Relaxed structures: P21/m ZrSe3(101) on F-43m InP(100)

3 cells of ZrSe3(101) on 8 of InP(100), with [10-1] along [001]; the film is strained by +4.3% and +1.8% in the plane and −1.9% along its normal. The learned potential PET-MAD placed the film on the substrate, for up to three pairs of terminations. DFT then relaxed up to 6 Å on each side of the interface, with the rest of the substrate held and the rest of the film rigid, and the same atoms of each slab alone.

The interface (64 In, 64 P, 90 Se and 30 Zr atoms), relaxed in r2SCAN+rVV10:
248
Lattice="8.3241 8.3241 0 -8.3241 8.3241 0 0 0 57.6" pbc="T T F"
In -0.001 0.005 6.553
In -4.163 4.167 6.553
In 4.161 4.167 6.553
In -0.001 8.329 6.553
P 0.001 2.387 6.76
P 0.001 5.946 6.758
P -4.161 6.549 6.76
P 4.163 6.549 6.76
P -4.161 10.108 6.758
P 4.163 10.108 6.758
P 0.001 10.711 6.76
P 0.001 14.27 6.758
In -2.08 6.242 8.313
In 2.078 6.242 8.314
In -6.242 10.404 8.313
In -2.084 10.405 8.314
In 2.082 10.404 8.313
In 6.24 10.405 8.314
In -2.08 14.566 8.313
In 2.078 14.567 8.314
P -2.088 4.161 9.801
P 2.088 4.16 9.802
P -6.25 8.323 9.801
P -2.074 8.322 9.802
P 2.074 8.323 9.801
P 6.25 8.322 9.802
P -2.088 12.485 9.801
P 2.088 12.485 9.802
In 0 0 11.265
In -4.162 4.162 11.265
In 0 4.162 11.265
In 4.162 4.162 11.265
In -4.162 8.324 11.265
In 0 8.324 11.265
In 4.162 8.324 11.265
In 0 12.486 11.265
P 0 2.081 12.736
P -4.162 6.243 12.736
P 0 6.243 12.736
P 4.162 6.243 12.736
P -4.162 10.405 12.736
P 0 10.405 12.736
P 4.162 10.405 12.736
P 0 14.567 12.736
In -2.081 2.081 14.208
In 2.081 2.081 14.208
In -6.243 6.243 14.208
In -2.081 6.243 14.208
In 2.081 6.243 14.208
In 6.243 6.243 14.208
In -2.081 10.405 14.208
In 2.081 10.405 14.208
P -2.081 4.162 15.679
P 2.081 4.162 15.679
P -6.243 8.324 15.679
P -2.081 8.324 15.679
P 2.081 8.324 15.679
P 6.243 8.324 15.679
P -2.081 12.486 15.679
P 2.081 12.486 15.679
In 0 0 17.151
In -4.162 4.162 17.151
In 0 4.162 17.151
In 4.162 4.162 17.151
In -4.162 8.324 17.151
In 0 8.324 17.151
In 4.162 8.324 17.151
In 0 12.486 17.151
P 0 2.081 18.622
P -4.162 6.243 18.622
P 0 6.243 18.622
P 4.162 6.243 18.622
P -4.162 10.405 18.622
P 0 10.405 18.622
P 4.162 10.405 18.622
P 0 14.567 18.622
In -2.081 2.081 20.094
In 2.081 2.081 20.094
In -6.243 6.243 20.094
In -2.081 6.243 20.094
In 2.081 6.243 20.094
In 6.243 6.243 20.094
In -2.081 10.405 20.094
In 2.081 10.405 20.094
P -2.081 4.162 21.565
P 2.081 4.162 21.565
P -6.243 8.324 21.565
P -2.081 8.324 21.565
P 2.081 8.324 21.565
P 6.243 8.324 21.565
P -2.081 12.486 21.565
P 2.081 12.486 21.565
In 0 0 23.037
In -4.162 4.162 23.037
In 0 4.162 23.037
In 4.162 4.162 23.037
In -4.162 8.324 23.037
In 0 8.324 23.037
In 4.162 8.324 23.037
In 0 12.486 23.037
P -0.019 2.088 24.509
P -0.041 6.236 24.534
P 4.212 6.26 24.492
P -4.152 10.395 24.487
P 0.019 10.417 24.49
P 4.217 10.414 24.509
P 0.018 14.561 24.502
P -4.143 6.246 24.555
In 2.103 6.257 25.918
In 2.12 10.473 25.945
In -6.242 10.37 25.951
In -2.069 10.434 25.959
In -2.036 14.592 26.011
In 2.077 14.55 26.024
In -2.058 2.095 26.062
In -2.088 6.219 26.117
P 2.494 4.168 27.412
P 1.762 8.38 27.406
P -6.634 8.303 27.501
P -2.341 12.505 27.489
P 6.502 8.334 27.65
P -1.893 8.423 27.581
P 2.385 12.477 27.626
P -2.268 4.125 27.684
In 4.111 8.336 27.849
In 0.145 4.103 28.009
In 0.003 12.355 27.987
In -4.281 8.489 28.066
Se -1.22 9.932 30.08
Se 4.062 4.569 30.192
Se 1.249 7.05 30.307
Se -2.117 6.535 30.533
Se -4.78 9.382 30.603
Se 0.678 3.752 30.662
Se 1.136 15.246 31.148
Se 6.593 9.628 31.234
Se 3.747 12.443 31.358
Zr 1.02 1.299 31.718
Zr -1.817 4.112 31.703
Zr -4.442 6.877 31.766
Se 2.391 8.252 31.965
Se 5.161 5.442 32.131
Zr -0.419 8.209 32.116
Zr -3.127 11.047 32.066
Se -0.42 11.001 32.132
Zr 2.375 5.44 32.176
Se 2.661 2.904 33.29
Se -0.168 5.7 33.316
Se -2.902 8.527 33.306
Se -1.056 2.034 33.395
Se -6.622 7.544 33.378
Se -3.788 4.823 33.484
Se 6.447 6.716 34.59
Se 3.666 9.477 34.601
Se 0.9 12.259 34.584
Se 2.916 5.997 34.895
Se 0.151 8.76 34.881
Se -2.633 11.544 34.878
Se 0.411 3.43 35.991
Zr 3.17 3.477 36.012
Se -2.364 6.204 35.991
Zr 0.395 6.252 36.012
Se -5.138 8.979 35.991
Zr -2.38 9.027 36.012
Zr 4.638 7.691 36.475
Se 7.396 7.74 36.486
Zr 1.864 10.466 36.475
Se 4.622 10.515 36.486
Zr -0.911 13.24 36.475
Se 1.847 13.289 36.486
Se 4.887 5.173 37.603
Se 2.113 7.947 37.603
Se -0.662 10.722 37.603
Se 1.321 4.454 37.898
Se -1.454 7.229 37.898
Se -4.228 10.004 37.898
Se 0.391 0.628 38.937
Se -2.384 3.403 38.937
Se -5.158 6.178 38.937
Se 5.16 8.238 39.231
Se 2.385 11.013 39.231
Se -0.389 13.788 39.231
Se 2.653 5.671 40.338
Se -0.122 8.446 40.338
Se -2.897 11.221 40.338
Zr 5.411 5.719 40.359
Zr 2.637 8.494 40.359
Zr -0.138 11.269 40.359
Zr -1.444 1.608 40.822
Se 1.314 1.658 40.832
Zr -4.219 4.383 40.822
Se -1.461 4.432 40.832
Zr -6.994 7.158 40.822
Se -4.235 7.207 40.832
Se 7.129 7.414 41.95
Se 4.354 10.189 41.95
Se 1.58 12.964 41.95
Se 3.563 6.696 42.245
Se 0.788 9.471 42.245
Se -1.987 12.245 42.245
Se 2.633 2.87 43.284
Se -0.142 5.645 43.284
Se -2.917 8.419 43.284
Se -0.922 2.156 43.577
Se -3.697 4.93 43.577
Se -6.472 7.705 43.577
Se 4.895 7.913 44.685
Zr 7.653 7.961 44.706
Se 2.12 10.688 44.685
Zr 4.878 10.736 44.706
Se -0.655 13.462 44.685
Zr 2.104 13.51 44.706
Zr 0.798 3.85 45.168
Se 3.556 3.899 45.179
Zr -1.977 6.625 45.168
Se 0.781 6.674 45.179
Zr -4.752 9.4 45.168
Se -1.994 9.449 45.179
Se 1.053 1.34 46.309
Se -1.722 4.115 46.309
Se -4.496 6.889 46.309
Se 5.831 8.931 46.575
Se 3.056 11.706 46.575
Se 0.281 14.481 46.575
Se 4.954 5.237 47.657
Se 2.179 8.012 47.657
Se -0.596 10.787 47.657
Se 1.327 4.394 47.882
Se -1.448 7.169 47.882
Se -4.222 9.944 47.882
Zr 1.639 1.931 49.121
Zr -1.136 4.706 49.121
Zr -3.911 7.481 49.121
Se -1.143 1.912 49.163
Se -3.918 4.686 49.163
Se -6.692 7.461 49.163
Zr 2.924 5.989 49.416
Zr 0.149 8.764 49.416
Zr -2.626 11.539 49.416
Se 5.727 6.024 49.729
Se 2.952 8.799 49.729
Se 0.178 11.573 49.729
Se 3.345 3.63 50.674
Se 0.57 6.405 50.674
Se -2.205 9.18 50.674
Se -0.126 2.944 51.003
Se -2.901 5.718 51.003
Se -5.675 8.493 51.003

The strained slab of P21/m ZrSe3(101) alone (90 Se and 30 Zr atoms), relaxed in r2SCAN+rVV10:
120
Lattice="8.3241 8.3241 0 -8.3241 8.3241 0 0 0 34.56" pbc="T T F"
Se 4.095 4.403 6.884
Se 1.32 7.177 6.884
Se -1.454 9.952 6.884
Se 0.661 3.752 7.21
Se -2.114 6.526 7.21
Se -4.888 9.301 7.21
Se 6.595 9.678 8.132
Se 3.82 12.452 8.132
Se 1.046 15.227 8.132
Zr 1.073 1.385 8.461
Zr -1.702 4.16 8.462
Zr -4.477 6.935 8.461
Se 5.133 5.451 8.707
Se 2.358 8.226 8.707
Se -0.417 11 8.708
Zr 2.349 5.436 8.771
Zr -0.425 8.211 8.771
Zr -3.2 10.986 8.771
Se 2.664 2.975 10.011
Se -0.111 5.75 10.011
Se -2.886 8.524 10.011
Se -0.972 2.127 10.219
Se -3.747 4.901 10.219
Se -6.522 7.676 10.219
Se 6.484 6.755 11.291
Se 3.709 9.53 11.291
Se 0.935 12.305 11.291
Se 2.949 6.034 11.559
Se 0.175 8.809 11.559
Se -2.6 11.584 11.559
Se 0.447 3.477 12.684
Zr 3.206 3.525 12.705
Se -2.328 6.252 12.684
Zr 0.431 6.299 12.705
Se -5.102 9.026 12.684
Zr -2.344 9.074 12.705
Zr 4.674 7.738 13.168
Se 7.432 7.787 13.178
Zr 1.9 10.513 13.168
Se 4.658 10.562 13.178
Zr -0.875 13.287 13.168
Se 1.883 13.337 13.178
Se 4.923 5.22 14.296
Se 2.149 7.995 14.296
Se -0.626 10.769 14.296
Se 1.357 4.502 14.591
Se -1.418 7.276 14.591
Se -4.193 10.051 14.591
Se 0.427 0.676 15.63
Se -2.348 3.45 15.63
Se -5.122 6.225 15.63
Se 5.196 8.286 15.923
Se 2.421 11.06 15.923
Se -0.353 13.835 15.923
Se 2.689 5.719 17.03
Se -0.086 8.493 17.03
Se -2.861 11.268 17.03
Zr 5.447 5.766 17.051
Zr 2.673 8.541 17.051
Zr -0.102 11.316 17.051
Zr -1.408 1.656 17.514
Se 1.35 1.705 17.525
Zr -4.183 4.43 17.514
Se -1.425 4.48 17.525
Zr -6.958 7.205 17.514
Se -4.199 7.254 17.525
Se 7.165 7.462 18.643
Se 4.39 10.236 18.643
Se 1.616 13.011 18.643
Se 3.598 6.743 18.938
Se 0.824 9.518 18.938
Se -1.951 12.293 18.938
Se 2.669 2.917 19.976
Se -0.106 5.692 19.976
Se -2.881 8.467 19.976
Se -0.886 2.203 20.27
Se -3.661 4.978 20.27
Se -6.436 7.752 20.27
Se 4.931 7.96 21.377
Zr 7.689 8.008 21.398
Se 2.156 10.735 21.377
Zr 4.914 10.783 21.398
Se -0.619 13.51 21.377
Zr 2.14 13.558 21.398
Zr 0.834 3.897 21.861
Se 3.592 3.947 21.872
Zr -1.941 6.672 21.861
Se 0.817 6.721 21.872
Zr -4.716 9.447 21.861
Se -1.958 9.496 21.872
Se 1.089 1.387 23.002
Se -1.686 4.162 23.002
Se -4.46 6.937 23.002
Se 5.867 8.979 23.267
Se 3.092 11.753 23.267
Se 0.317 14.528 23.267
Se 4.99 5.285 24.349
Se 2.215 8.059 24.349
Se -0.56 10.834 24.349
Se 1.363 4.442 24.575
Se -1.412 7.216 24.575
Se -4.186 9.991 24.575
Zr 1.675 1.979 25.813
Zr -1.1 4.753 25.813
Zr -3.875 7.528 25.813
Se -1.107 1.959 25.855
Se -3.882 4.734 25.855
Se -6.656 7.508 25.855
Zr 2.96 6.037 26.109
Zr 0.185 8.811 26.109
Zr -2.59 11.586 26.109
Se 5.763 6.071 26.421
Se 2.988 8.846 26.421
Se 0.213 11.62 26.421
Se 3.381 3.678 27.366
Se 0.606 6.452 27.366
Se -2.169 9.227 27.366
Se -0.09 2.991 27.696
Se -2.865 5.766 27.696
Se -5.639 8.54 27.696

The interface (64 In, 64 P, 90 Se and 30 Zr atoms), relaxed in r2SCAN+rVV10:
248
Lattice="8.3241 8.3241 0 -8.3241 8.3241 0 0 0 60.48" pbc="T T F"
P 0.004 6.188 7.435
P -4.158 10.35 7.435
P 4.166 10.35 7.435
P 0.004 14.512 7.435
In -1.606 6.25 9.257
In 1.602 6.253 9.268
In -5.768 10.411 9.257
In -2.56 10.415 9.268
In 2.556 10.412 9.257
In 5.764 10.415 9.268
In -1.606 14.574 9.257
In 1.603 14.577 9.268
P -2.086 4.17 10.669
P 2.081 4.167 10.666
P -6.248 8.332 10.669
P -2.081 8.329 10.666
P 2.076 8.332 10.669
P 6.243 8.329 10.666
P -2.086 12.494 10.669
P 2.081 12.491 10.666
In -0.003 0.025 12.164
In -0.002 4.137 12.16
In -4.165 4.187 12.164
In 4.159 4.187 12.164
In -4.164 8.3 12.16
In -0.003 8.349 12.164
In 4.16 8.3 12.16
In -0.002 12.461 12.16
P 0 2.081 13.629
P -4.162 6.243 13.629
P 0 6.243 13.629
P 4.162 6.243 13.629
P -4.162 10.405 13.629
P 0 10.405 13.629
P 4.162 10.405 13.629
P 0 14.567 13.629
In -2.081 2.081 15.1
In 2.081 2.081 15.1
In -6.243 6.243 15.1
In -2.081 6.243 15.1
In 2.081 6.243 15.1
In 6.243 6.243 15.1
In -2.081 10.405 15.1
In 2.081 10.405 15.1
P -2.081 4.162 16.572
P 2.081 4.162 16.572
P -6.243 8.324 16.572
P -2.081 8.324 16.572
P 2.081 8.324 16.572
P 6.243 8.324 16.572
P -2.081 12.486 16.572
P 2.081 12.486 16.572
In 0 0 18.043
In -4.162 4.162 18.043
In 0 4.162 18.043
In 4.162 4.162 18.043
In -4.162 8.324 18.043
In 0 8.324 18.043
In 4.162 8.324 18.043
In 0 12.486 18.043
P 0 2.081 19.515
P -4.162 6.243 19.515
P 0 6.243 19.515
P 4.162 6.243 19.515
P -4.162 10.405 19.515
P 0 10.405 19.515
P 4.162 10.405 19.515
P 0 14.567 19.515
In -2.081 2.081 20.986
In 2.081 2.081 20.986
In -6.243 6.243 20.986
In -2.081 6.243 20.986
In 2.081 6.243 20.986
In 6.243 6.243 20.986
In -2.081 10.405 20.986
In 2.081 10.405 20.986
P -2.081 4.162 22.458
P 2.081 4.162 22.458
P -6.243 8.324 22.458
P -2.081 8.324 22.458
P 2.081 8.324 22.458
P 6.243 8.324 22.458
P -2.081 12.486 22.458
P 2.081 12.486 22.458
In 0 0 23.929
In -4.162 4.162 23.929
In 0 4.162 23.929
In 4.162 4.162 23.929
In -4.162 8.324 23.929
In 0 8.324 23.929
In 4.162 8.324 23.929
In 0 12.486 23.929
P 0 2.081 25.401
P -4.162 6.243 25.401
P 0 6.243 25.401
P 4.162 6.243 25.401
P -4.162 10.405 25.401
P 0 10.405 25.401
P 4.162 10.405 25.401
P 0 14.567 25.401
In 2.069 6.148 26.848
In 6.236 6.295 26.847
In 2.084 10.424 26.82
In -2.049 2.096 26.898
In -2.082 6.198 26.881
In -2.115 10.45 26.865
In 2.104 14.538 26.912
In -6.236 10.373 26.952
P 2.243 8.267 28.226
P -2.028 12.542 28.322
P -2.195 4.161 28.399
P -2.155 8.319 28.371
P 6.235 8.337 28.355
P 1.977 12.432 28.359
P 2.03 4.152 28.465
P -6.199 8.268 28.483
In 0.099 8.976 29.195
In 4.229 4.862 29.563
In 3.989 11.641 29.782
In -0.146 4.045 29.898
In -4.135 7.737 29.923
In 4.179 8.781 29.911
In -0.08 13.216 29.943
In -0.052 16.157 29.851
P 0.794 10.893 30.695
P -4.169 5.461 31.125
P -0.146 1.829 31.169
P 4.377 6.628 31.365
Se 2.22 5.914 31.857
Se -0.238 9.367 32.142
Se 1.849 2.174 32.22
Se -3.177 11.599 32.176
Se -0.761 5.287 32.389
Se 2.367 14.004 32.495
Se -3.599 8.251 32.565
Se 5.071 11.117 33.311
Zr -3.376 5.629 33.625
Zr -0.502 2.707 33.666
Se 7.89 8.142 33.698
Se -1.85 12.701 33.796
Zr -5.984 8.247 33.942
Zr 3.659 4.641 34.075
Zr 0.955 6.988 34.074
Se 0.833 9.738 34.214
Zr -2.035 9.943 34.184
Se 3.592 7.25 34.386
Se -1.619 7.343 35.101
Se 1.159 4.515 35.173
Se -4.51 10.307 35.194
Se -2.467 3.671 35.365
Se 0.345 0.957 35.598
Se -5.061 6.556 35.587
Se 4.856 8.38 36.484
Se 2.149 11.205 36.525
Se -0.646 13.924 36.554
Se 4.185 4.912 36.832
Se 1.354 7.661 36.843
Se -1.409 10.468 36.826
Se 1.656 2.345 37.938
Se -1.119 5.12 37.938
Se -3.894 7.894 37.938
Zr 1.64 5.168 37.959
Zr -1.135 7.942 37.959
Zr -3.91 10.717 37.959
Zr 5.883 6.606 38.422
Zr 3.108 9.381 38.422
Se 5.866 9.43 38.432
Zr 0.333 12.156 38.422
Se 3.092 12.205 38.432
Se 0.317 14.98 38.432
Se 3.357 6.863 39.55
Se 0.583 9.638 39.55
Se -2.192 12.412 39.55
Se 2.565 3.37 39.845
Se -0.209 6.144 39.845
Se -2.984 8.919 39.845
Se -1.139 2.319 40.884
Se -3.914 5.093 40.884
Se -6.688 7.868 40.884
Se 6.405 7.154 41.177
Se 3.63 9.928 41.177
Se 0.855 12.703 41.177
Se 3.897 4.587 42.285
Se 1.123 7.362 42.285
Zr 3.881 7.409 42.306
Se -1.652 10.136 42.285
Zr 1.107 10.184 42.306
Zr -1.668 12.959 42.306
Zr -0.199 0.524 42.768
Zr -2.974 3.299 42.768
Se -0.216 3.348 42.779
Zr -5.749 6.073 42.768
Se -2.991 6.122 42.779
Se -5.766 8.897 42.779
Se 5.599 9.105 43.897
Se 2.824 11.879 43.897
Se 0.05 14.654 43.897
Se 4.807 5.611 44.192
Se 2.032 8.386 44.192
Se -0.742 11.161 44.192
Se 1.103 4.56 45.23
Se -1.672 7.335 45.23
Se -4.447 10.11 45.23
Se 0.322 1.071 45.524
Se -2.452 3.846 45.524
Se -5.227 6.621 45.524
Se 6.139 6.829 46.631
Se 3.364 9.603 46.631
Se 0.59 12.378 46.631
Zr 6.123 9.651 46.652
Zr 3.348 12.426 46.652
Zr 0.574 15.2 46.652
Zr 2.042 2.766 47.115
Zr -0.733 5.54 47.115
Se 2.026 5.59 47.126
Zr -3.507 8.315 47.115
Se -0.749 8.364 47.126
Se -3.524 11.139 47.126
Se -0.477 3.03 48.256
Se -3.252 5.805 48.256
Se -6.026 8.58 48.256
Se 7.075 7.847 48.522
Se 4.3 10.621 48.522
Se 1.526 13.396 48.522
Se 3.424 6.927 49.603
Se 0.649 9.702 49.603
Se -2.126 12.477 49.603
Se 2.572 3.31 49.829
Se -0.203 6.084 49.829
Se -2.978 8.859 49.829
Se 0.102 0.827 51.109
Se -2.673 3.602 51.109
Zr 0.109 3.621 51.067
Se -5.448 6.377 51.109
Zr -2.666 6.396 51.067
Zr -5.441 9.171 51.067
Zr 4.168 4.905 51.363
Zr 1.394 7.68 51.363
Zr -1.381 10.454 51.363
Se 4.197 7.714 51.676
Se 1.422 10.489 51.676
Se -1.353 13.263 51.676
Se 1.815 5.321 52.62
Se -0.96 8.095 52.62
Se -3.735 10.87 52.62
Se 1.119 1.859 52.95
Se -1.656 4.634 52.95
Se -4.431 7.409 52.95

The interface (64 In, 64 P, 90 Se and 30 Zr atoms), relaxed in r2SCAN+rVV10:
248
Lattice="8.3241 8.3241 0 -8.3241 8.3241 0 0 0 60.48" pbc="T T F"
In -0.001 0.005 6.706
In -4.163 4.167 6.706
In 4.161 4.167 6.706
In -0.001 8.329 6.706
P 0.001 2.387 6.914
P 0.001 5.946 6.912
P -4.161 6.549 6.914
P 4.163 6.549 6.914
P -4.161 10.108 6.912
P 4.163 10.108 6.912
P 0.001 10.711 6.914
P 0.001 14.27 6.912
In -2.08 6.242 8.466
In 2.078 6.242 8.467
In -6.242 10.404 8.466
In -2.084 10.405 8.467
In 2.082 10.404 8.466
In 6.24 10.405 8.467
In -2.08 14.566 8.466
In 2.078 14.567 8.467
P -2.088 4.161 9.955
P 2.088 4.16 9.955
P -6.25 8.323 9.955
P -2.074 8.322 9.955
P 2.074 8.323 9.955
P 6.25 8.322 9.955
P -2.088 12.485 9.955
P 2.088 12.485 9.955
In 0 0 11.418
In -4.162 4.162 11.418
In 0 4.162 11.418
In 4.162 4.162 11.418
In -4.162 8.324 11.418
In 0 8.324 11.418
In 4.162 8.324 11.418
In 0 12.486 11.418
P 0 2.081 12.89
P -4.162 6.243 12.89
P 0 6.243 12.89
P 4.162 6.243 12.89
P -4.162 10.405 12.89
P 0 10.405 12.89
P 4.162 10.405 12.89
P 0 14.567 12.89
In -2.081 2.081 14.361
In 2.081 2.081 14.361
In -6.243 6.243 14.361
In -2.081 6.243 14.361
In 2.081 6.243 14.361
In 6.243 6.243 14.361
In -2.081 10.405 14.361
In 2.081 10.405 14.361
P -2.081 4.162 15.833
P 2.081 4.162 15.833
P -6.243 8.324 15.833
P -2.081 8.324 15.833
P 2.081 8.324 15.833
P 6.243 8.324 15.833
P -2.081 12.486 15.833
P 2.081 12.486 15.833
In 0 0 17.304
In -4.162 4.162 17.304
In 0 4.162 17.304
In 4.162 4.162 17.304
In -4.162 8.324 17.304
In 0 8.324 17.304
In 4.162 8.324 17.304
In 0 12.486 17.304
P 0 2.081 18.776
P -4.162 6.243 18.776
P 0 6.243 18.776
P 4.162 6.243 18.776
P -4.162 10.405 18.776
P 0 10.405 18.776
P 4.162 10.405 18.776
P 0 14.567 18.776
In -2.081 2.081 20.247
In 2.081 2.081 20.247
In -6.243 6.243 20.247
In -2.081 6.243 20.247
In 2.081 6.243 20.247
In 6.243 6.243 20.247
In -2.081 10.405 20.247
In 2.081 10.405 20.247
P -2.081 4.162 21.719
P 2.081 4.162 21.719
P -6.243 8.324 21.719
P -2.081 8.324 21.719
P 2.081 8.324 21.719
P 6.243 8.324 21.719
P -2.081 12.486 21.719
P 2.081 12.486 21.719
In 0 0 23.19
In -4.162 4.162 23.19
In 0 4.162 23.19
In 4.162 4.162 23.19
In -4.162 8.324 23.19
In 0 8.324 23.19
In 4.162 8.324 23.19
In 0 12.486 23.19
P -0.177 6.23 24.571
P 0.172 10.422 24.581
P 0.033 2.088 24.707
P -4.276 6.244 24.671
P 4.135 6.232 24.687
P -4.179 10.4 24.668
P 4.286 10.417 24.692
P -0.027 14.548 24.726
In 1.915 6.206 25.923
In -1.954 10.295 25.861
In -2.215 5.773 26.077
In 2.206 10.805 26.113
In 6.197 6.309 26.216
In -6.23 10.372 26.235
In -1.985 2.062 26.327
In -6.293 6.295 26.303
P -1.834 8.066 27.208
P 1.977 8.494 27.223
P -1.89 12.199 27.522
P 1.668 4.282 27.573
P 6.497 8.267 27.792
P -2.378 4.065 27.882
P -6.406 8.386 27.863
P 2.466 12.63 27.858
In -4.021 8.663 28.293
In 4.16 8.107 28.555
Se 0.058 8.595 28.564
Se 3.024 5.564 28.969
In 0.262 12.279 28.96
In -0.364 5.117 29.131
Se -3.158 11.144 29.166
Se 1.26 10.192 30.767
Zr 1.256 7.192 30.922
Se -1.285 13.071 31.038
Se 3.984 7.477 31.077
Zr 4.192 4.585 31.192
Zr -1.345 10.283 31.371
Se -1.261 7.683 31.853
Se 1.638 4.769 32.054
Se -3.99 10.394 32.063
Se 5.468 8.764 33.295
Se 2.651 11.489 33.281
Se -0.024 14.323 33.303
Se 1.864 7.968 33.604
Se 4.76 5.256 33.718
Se -0.81 10.826 33.815
Se 2.17 2.697 34.74
Se -0.599 5.474 34.722
Se -3.356 8.248 34.724
Zr 2.176 5.486 34.77
Zr -0.586 8.248 34.768
Zr -3.393 11.033 34.809
Zr 6.466 6.957 35.215
Zr 3.644 9.688 35.19
Zr 0.924 12.53 35.232
Se 3.679 12.459 35.189
Se 6.415 9.709 35.263
Se 0.889 15.276 35.315
Se 3.914 7.179 36.348
Se 1.139 9.954 36.348
Se -1.635 12.729 36.348
Se 3.122 3.686 36.643
Se 0.348 6.461 36.643
Se -2.427 9.236 36.643
Se -0.582 2.635 37.682
Se -3.357 5.41 37.682
Se -6.132 8.184 37.682
Se 6.962 7.47 37.976
Se 4.187 10.245 37.976
Se 1.412 13.02 37.976
Se 4.454 4.903 39.083
Se 1.68 7.678 39.083
Zr 4.438 7.726 39.104
Se -1.095 10.453 39.083
Zr 1.663 10.501 39.104
Zr -1.111 13.275 39.104
Zr 0.357 0.84 39.567
Zr -2.417 3.615 39.567
Se 0.341 3.664 39.577
Zr -5.192 6.39 39.567
Se -2.434 6.439 39.577
Se -5.209 9.214 39.577
Se 6.156 9.421 40.695
Se 3.381 12.196 40.695
Se 0.606 14.97 40.695
Se 5.364 5.928 40.99
Se 2.589 8.702 40.99
Se -0.185 11.477 40.99
Se 1.66 4.877 42.029
Se -1.115 7.652 42.029
Se -3.89 10.426 42.029
Se 0.879 1.388 42.322
Se -1.895 4.162 42.322
Se -4.67 6.937 42.322
Se 6.696 7.145 43.429
Se 3.921 9.92 43.429
Se 1.147 12.694 43.429
Zr -1.644 1.644 43.45
Zr -4.419 4.418 43.45
Zr -7.194 7.193 43.45
Zr 2.599 3.082 43.913
Zr -0.176 5.857 43.913
Se 2.582 5.906 43.924
Zr -2.95 8.632 43.913
Se -0.192 8.681 43.924
Se -2.967 11.455 43.924
Se 0.073 3.339 45.042
Se -2.701 6.113 45.042
Se -5.476 8.888 45.042
Se 7.606 8.17 45.337
Se 4.831 10.944 45.337
Se 2.056 13.719 45.337
Se 3.901 7.119 46.375
Se 1.127 9.893 46.375
Se -1.648 12.668 46.375
Se 3.121 3.63 46.669
Se 0.346 6.404 46.669
Se -2.428 9.179 46.669
Zr 0.607 3.888 47.802
Zr -2.168 6.663 47.802
Zr -4.942 9.438 47.802
Se 0.603 1.085 47.859
Se -2.171 3.86 47.859
Se -4.946 6.635 47.859
Zr 4.872 5.345 48.25
Zr 2.098 8.119 48.25
Zr -0.677 10.894 48.25
Se 4.86 8.129 48.254
Se 2.085 10.903 48.254
Se -0.689 13.678 48.254
Se 2.326 5.582 49.339
Se -0.448 8.356 49.339
Se -3.223 11.131 49.339
Se 1.608 2.124 49.698
Se -1.167 4.899 49.698
Se -3.942 7.674 49.698
Se 5.464 5.94 50.959
Se 2.689 8.714 50.959
Se -0.085 11.489 50.959
Zr 2.942 6.203 51.92
Zr 0.168 8.978 51.92
Zr -2.607 11.752 51.92
Se 2.963 3.439 52.33
Se 0.189 6.214 52.33
Se -2.586 8.988 52.33
Se 4.184 4.663 53.923
Se 1.409 7.438 53.923
Se -1.365 10.213 53.923
